Relaxed structures: Cu(111) on MoC(10−11) (tungsten carbide structure)

The metal film is strained to fit the substrate, and the learned potential PET-MAD placed it. DFT then relaxed the substrate's upper half and the film's two nearest planes, with the rest of the film rigid.

The substrate's slab alone (30 C and 30 Mo atoms), relaxed in r2SCAN+rVV10:
60
Lattice="-7.0479 -2.7121 0 3.1309 -8.1363 0 0 0 27.1575" pbc="T T F"
C -3.957 -7.75 5.5
C 0.089 -7.75 5.5
C -5 -5.038 5.5
C -0.954 -5.038 5.5
C -6.044 -2.326 5.5
C -1.998 -2.326 5.5
Mo -1.789 -6.916 5.747
Mo 2.257 -6.916 5.747
Mo -2.832 -4.204 5.747
Mo 1.213 -4.204 5.747
Mo -3.876 -1.492 5.747
Mo 0.17 -1.492 5.747
C -1.739 -8.454 7.317
C -2.782 -5.742 7.317
C 1.264 -5.742 7.317
C -3.826 -3.03 7.317
C 0.22 -3.03 7.317
C -0.824 -0.317 7.317
Mo -3.783 -7.683 7.6
Mo 0.263 -7.683 7.6
Mo -4.826 -4.971 7.6
Mo -0.781 -4.971 7.6
Mo -5.87 -2.259 7.6
Mo -1.824 -2.259 7.6
C -3.724 -9.217 9.179
C -4.767 -6.505 9.179
C -0.722 -6.505 9.179
C -5.811 -3.793 9.179
C -1.765 -3.793 9.179
C -2.809 -1.081 9.179
Mo -1.682 -8.432 9.493
Mo -2.726 -5.72 9.493
Mo 1.32 -5.72 9.493
Mo -3.77 -3.008 9.493
Mo 0.276 -3.008 9.493
Mo -0.767 -0.296 9.493
C -2.673 -7.256 11.085
C 1.372 -7.256 11.085
C -3.717 -4.544 11.085
C 0.329 -4.544 11.085
C -4.761 -1.832 11.085
C -0.715 -1.832 11.085
Mo -3.661 -9.193 11.364
Mo -4.704 -6.481 11.364
Mo -0.659 -6.481 11.364
Mo -5.748 -3.769 11.364
Mo -1.702 -3.769 11.364
Mo -2.746 -1.057 11.364
C -4.65 -8.017 12.938
C -0.604 -8.017 12.938
C -5.694 -5.305 12.938
C -1.648 -5.305 12.938
C -6.737 -2.593 12.938
C -2.692 -2.593 12.938
Mo -2.601 -7.228 13.156
Mo 1.445 -7.228 13.156
Mo -3.645 -4.516 13.156
Mo 0.401 -4.516 13.156
Mo -4.688 -1.804 13.156
Mo -0.643 -1.804 13.156

The strained film alone (48 Cu atoms), relaxed in r2SCAN+rVV10:
48
Lattice="-7.0479 -2.7121 0 3.1309 -8.1363 0 0 0 27.1575" pbc="T T F"
Cu -4.046 -10.146 15.461
Cu -1.696 -9.242 15.461
Cu 0.653 -8.338 15.461
Cu -3.654 -7.66 15.461
Cu -1.304 -6.756 15.461
Cu -5.611 -6.078 15.461
Cu 1.045 -5.852 15.461
Cu -3.262 -5.174 15.461
Cu -0.912 -4.27 15.461
Cu -5.219 -3.592 15.461
Cu -2.87 -2.688 15.461
Cu -0.521 -1.784 15.461
Cu -3.132 -9.016 17.509
Cu -0.783 -8.112 17.509
Cu -5.089 -7.434 17.509
Cu 1.567 -7.208 17.509
Cu -2.74 -6.53 17.509
Cu -0.391 -5.626 17.509
Cu -4.697 -4.948 17.509
Cu -2.348 -4.044 17.509
Cu -6.655 -3.366 17.509
Cu 0.001 -3.14 17.509
Cu -4.306 -2.462 17.509
Cu -1.956 -1.558 17.509
Cu -4.568 -8.789 19.562
Cu -2.219 -7.885 19.562
Cu 0.131 -6.981 19.562
Cu -4.176 -6.303 19.562
Cu -1.827 -5.399 19.562
Cu -6.133 -4.721 19.562
Cu 0.523 -4.495 19.562
Cu -3.784 -3.817 19.562
Cu -1.435 -2.913 19.562
Cu -5.742 -2.235 19.562
Cu -3.392 -1.331 19.562
Cu -1.043 -0.427 19.562
Cu -4.046 -10.145 21.618
Cu -1.697 -9.241 21.618
Cu 0.652 -8.337 21.618
Cu -3.654 -7.659 21.618
Cu -1.305 -6.755 21.618
Cu -5.612 -6.077 21.618
Cu 1.044 -5.851 21.618
Cu -3.262 -5.173 21.618
Cu -0.913 -4.269 21.618
Cu -5.22 -3.591 21.618
Cu -2.87 -2.687 21.618
Cu -0.521 -1.783 21.618
